Relaxed structures: I41/amd Sn(110) on Pnma Pt2Ge3(100)

5 cells of Sn(110) on 3 of Pt2Ge3(100), with [1-13] along [001]; the film is strained by +1.4% and −4.1% in the plane and +1.5% along its normal. The learned potential PET-MAD placed the film on the substrate, for up to three pairs of terminations. DFT then relaxed up to 6 Å on each side of the interface, with the rest of the substrate held and the rest of the film rigid, and the same atoms of each slab alone.

The interface (Ge36Pt24Sn30), relaxed in r2SCAN+rVV10:
90
Lattice="0 6.2045 0 -10.3022 0 0 0 0 40.96" pbc="T T F"
Ge -7.721 0.494 6.758
Ge -4.287 0.494 6.758
Ge -0.853 0.494 6.758
Ge -9.439 3.519 7.417
Ge -6.005 3.519 7.417
Ge -2.571 3.519 7.417
Pt -9.438 1.177 8.512
Pt -6.004 1.177 8.512
Pt -2.57 1.177 8.512
Pt -7.721 4.952 8.639
Pt -4.287 4.952 8.639
Pt -0.853 4.952 8.639
Ge -7.723 2.698 9.701
Ge -4.289 2.698 9.701
Ge -0.855 2.698 9.701
Ge -9.438 5.645 10.4
Ge -6.004 5.645 10.4
Ge -2.57 5.645 10.4
Pt -9.444 1.806 11.386
Pt -6.01 1.806 11.386
Pt -2.576 1.806 11.386
Ge -9.444 4.088 12.369
Ge -6.01 4.088 12.369
Ge -2.576 4.088 12.369
Ge -7.727 0.985 12.973
Ge -4.293 0.985 12.973
Ge -0.859 0.985 12.973
Pt -7.727 4.912 13.974
Pt -4.293 4.912 13.974
Pt -0.859 4.912 13.974
Ge -7.727 2.555 14.928
Ge -4.293 2.555 14.928
Ge -0.859 2.555 14.928
Ge -9.444 5.824 15.607
Ge -6.01 5.824 15.607
Ge -2.576 5.824 15.607
Pt -9.444 1.886 16.654
Pt -6.01 1.886 16.654
Pt -2.576 1.886 16.654
Pt -7.767 4.31 16.881
Pt -4.303 4.322 16.869
Pt -0.818 4.303 16.871
Ge -7.766 0.38 17.912
Ge -4.303 0.399 17.927
Ge -0.807 0.366 17.909
Ge -2.556 3.628 18.558
Ge -6.037 3.67 18.569
Ge -9.451 3.637 18.659
Pt -6.085 1.316 19.538
Pt -2.503 1.265 19.515
Pt -9.433 1.244 19.646
Ge -2.586 5.203 20.451
Ge -5.985 5.256 20.492
Ge -9.51 5.162 20.735
Ge -4.278 2.128 20.975
Ge -0.872 2.004 21.227
Ge -7.712 2.257 21.169
Pt -4.282 4.367 21.96
Pt -1.096 4.253 22.143
Pt -7.59 4.516 22.181
Sn -7.539 0.778 23.456
Sn -1.439 0.228 23.555
Sn -3.042 2.653 23.624
Sn -9.488 3.598 23.906
Sn -5.743 4.493 24.246
Sn -5.502 1.755 25.488
Sn -9.682 0.928 25.551
Sn -3.44 5.753 25.771
Sn -1.462 3.349 26.035
Sn -7.971 4.658 26.243
Sn -4.452 3.768 27.906
Sn -6.455 0.261 27.956
Sn -2.43 1.333 27.97
Sn -8.561 2.412 28.015
Sn -0.37 5.221 28.019
Sn -4.508 0.873 30.071
Sn -0.387 2.114 30.071
Sn -6.568 3.355 30.071
Sn -2.447 4.596 30.071
Sn -8.629 5.837 30.071
Sn -1.415 0.257 32.226
Sn -7.597 1.498 32.226
Sn -3.476 2.739 32.226
Sn -9.657 3.98 32.226
Sn -5.536 5.221 32.226
Sn -9.656 0.871 34.257
Sn -5.535 2.112 34.257
Sn -1.414 3.353 34.257
Sn -7.595 4.593 34.257
Sn -3.475 5.834 34.257

The strained slab of I41/amd Sn(110) alone (Sn30), relaxed in r2SCAN+rVV10:
30
Lattice="0 6.2045 0 -10.3022 0 0 0 0 24" pbc="T T F"
Sn -7.527 0.795 6.71
Sn -3.406 2.035 6.711
Sn -9.587 3.277 6.71
Sn -5.466 4.518 6.71
Sn -1.346 5.758 6.711
Sn -9.816 0.784 8.716
Sn -5.695 2.025 8.716
Sn -1.574 3.266 8.716
Sn -7.755 4.507 8.716
Sn -3.634 5.748 8.716
Sn -2.324 1.154 10.915
Sn -8.506 2.394 10.915
Sn -4.385 3.635 10.915
Sn -0.264 4.877 10.915
Sn -6.445 6.117 10.915
Sn -4.509 0.898 13.009
Sn -0.388 2.139 13.009
Sn -6.57 3.379 13.009
Sn -2.449 4.62 13.009
Sn -8.63 5.861 13.009
Sn -1.417 0.282 15.164
Sn -7.598 1.523 15.164
Sn -3.477 2.764 15.164
Sn -9.659 4.005 15.164
Sn -5.538 5.245 15.164
Sn -9.657 0.895 17.195
Sn -5.536 2.136 17.195
Sn -1.415 3.377 17.195
Sn -7.597 4.618 17.195
Sn -3.476 5.859 17.195

The interface (Ge36Pt24Sn30), relaxed in r2SCAN+rVV10:
90
Lattice="0 6.2045 0 -10.3022 0 0 0 0 40.96" pbc="T T F"
Pt -9.442 1.906 6.682
Pt -6.008 1.906 6.682
Pt -2.574 1.906 6.682
Ge -9.443 4.194 7.336
Ge -6.009 4.194 7.336
Ge -2.575 4.194 7.336
Ge -7.725 0.984 8.038
Ge -4.291 0.984 8.038
Ge -0.857 0.984 8.038
Pt -7.726 4.91 9.007
Pt -4.292 4.91 9.007
Pt -0.858 4.91 9.007
Ge -7.726 2.553 9.983
Ge -4.292 2.553 9.983
Ge -0.858 2.553 9.983
Ge -9.441 5.805 10.675
Ge -6.007 5.805 10.675
Ge -2.573 5.805 10.675
Pt -9.444 1.886 11.702
Pt -6.01 1.886 11.702
Pt -2.576 1.886 11.702
Pt -7.727 4.319 11.922
Pt -4.293 4.319 11.922
Pt -0.859 4.319 11.922
Ge -7.727 0.381 12.969
Ge -4.293 0.381 12.969
Ge -0.859 0.381 12.969
Ge -9.444 3.65 13.648
Ge -6.01 3.65 13.648
Ge -2.576 3.65 13.648
Pt -9.444 1.293 14.603
Pt -6.01 1.293 14.603
Pt -2.576 1.293 14.603
Ge -9.444 5.219 15.603
Ge -6.01 5.219 15.603
Ge -2.576 5.219 15.603
Ge -7.727 2.117 16.207
Ge -4.293 2.117 16.207
Ge -0.859 2.117 16.207
Pt -7.731 4.39 17.215
Pt -4.291 4.401 17.216
Pt -0.851 4.393 17.19
Ge -0.868 0.539 18.128
Ge -7.733 0.546 18.169
Ge -4.277 0.553 18.167
Ge -9.458 3.417 18.789
Ge -6.035 3.485 18.821
Ge -2.553 3.507 18.831
Pt -9.483 1.234 19.922
Pt -6.012 1.274 19.93
Pt -2.544 1.276 19.91
Pt -7.827 4.956 20.107
Pt -4.34 4.958 20.099
Pt -0.793 4.967 20.057
Ge -7.754 2.639 21.164
Ge -4.272 2.635 21.16
Ge -0.845 2.667 21.205
Ge -2.55 5.663 21.615
Ge -6.087 5.719 21.703
Ge -9.433 5.702 21.871
Sn -8.136 1.362 23.658
Sn -10.181 3.636 23.705
Sn -3.985 2.334 23.898
Sn -6.031 4.637 24.142
Sn -2.052 6.119 24.178
Sn -2.015 3.377 25.838
Sn -10.204 0.972 25.892
Sn -6.235 2.004 25.894
Sn -8.402 4.686 25.908
Sn -4.26 5.875 26.072
Sn -0.92 5.154 28.032
Sn -7.107 0.12 28.078
Sn -2.949 1.455 28.071
Sn -9.136 2.706 28.066
Sn -5.034 3.783 28.066
Sn -5.052 0.843 30.164
Sn -0.931 2.084 30.164
Sn -7.112 3.325 30.164
Sn -2.991 4.566 30.164
Sn -9.173 5.807 30.164
Sn -1.959 0.227 32.319
Sn -8.141 1.468 32.319
Sn -4.02 2.709 32.319
Sn -10.201 3.95 32.319
Sn -6.08 5.191 32.319
Sn -10.2 0.841 34.35
Sn -6.079 2.082 34.35
Sn -1.958 3.323 34.35
Sn -8.139 4.563 34.35
Sn -4.019 5.804 34.35
